Relaxed crystal structures

AgRuF6 (R-3), relaxed in r2SCAN:
{"group": "R-3", "cell": {"a": 7.117, "c": 7.002}, "sites": [["Ag", "3a", 0, 0, 0], ["Ru", "3b", 0, 0, 0.5], ["F", "18f", 0.1671, 0.9303, 0.6596]]}

ZnReF6 (P4/m), relaxed in r2SCAN:
{"group": "P4/m", "cell": {"a": 5.517, "c": 3.916}, "sites": [["Re", "1a", 0, 0, 0], ["Zn", "1c", 0.5, 0.5, 0], ["F", "1b", 0, 0, 0.5], ["F", "1d", 0.5, 0.5, 0.5], ["F", "4j", 0.3032, 0.1785, 0]]}

ScWF6 (P4/m), relaxed in r2SCAN:
{"group": "P4/m", "cell": {"a": 5.684, "c": 4.064}, "sites": [["W", "1a", 0, 0, 0], ["Sc", "1c", 0.5, 0.5, 0], ["F", "1b", 0, 0, 0.5], ["F", "1d", 0.5, 0.5, 0.5], ["F", "4j", 0.2905, 0.2141, 0]]}

AgRuF6 (R-3), relaxed in r2SCAN:
{"group": "R-3", "cell": {"a": 5.195, "c": 15.058}, "sites": [["Ru", "3a", 0, 0, 0], ["Ag", "3b", 0, 0, 0.5], ["F", "18f", 0.3021, 0.2847, 0.0727]]}

LuMoF6 (P4/m), relaxed in r2SCAN:
{"group": "P4/m", "cell": {"a": 5.875, "c": 4.177}, "sites": [["Mo", "1a", 0, 0, 0], ["Lu", "1c", 0.5, 0.5, 0], ["F", "1b", 0, 0, 0.5], ["F", "1d", 0.5, 0.5, 0.5], ["F", "4j", 0.2718, 0.218, 0]]}

HgTcF6 (P4/m), relaxed in r2SCAN:
{"group": "P4/m", "cell": {"a": 5.925, "c": 4.077}, "sites": [["Tc", "1a", 0, 0, 0], ["Hg", "1c", 0.5, 0.5, 0], ["F", "1b", 0, 0, 0.5], ["F", "1d", 0.5, 0.5, 0.5], ["F", "4j", 0.289, 0.1451, 0]]}

CdReF6 (P4/m), relaxed in r2SCAN:
{"group": "P4/m", "cell": {"a": 5.83, "c": 4.069}, "sites": [["Re", "1a", 0, 0, 0], ["Cd", "1c", 0.5, 0.5, 0], ["F", "1b", 0, 0, 0.5], ["F", "1d", 0.5, 0.5, 0.5], ["F", "4j", 0.2904, 0.1619, 0]]}

HgReF6 (P4/m), relaxed in r2SCAN:
{"group": "P4/m", "cell": {"a": 5.953, "c": 4.083}, "sites": [["Re", "1a", 0, 0, 0], ["Hg", "1c", 0.5, 0.5, 0], ["F", "1b", 0, 0, 0.5], ["F", "1d", 0.5, 0.5, 0.5], ["F", "4j", 0.2916, 0.1439, 0]]}
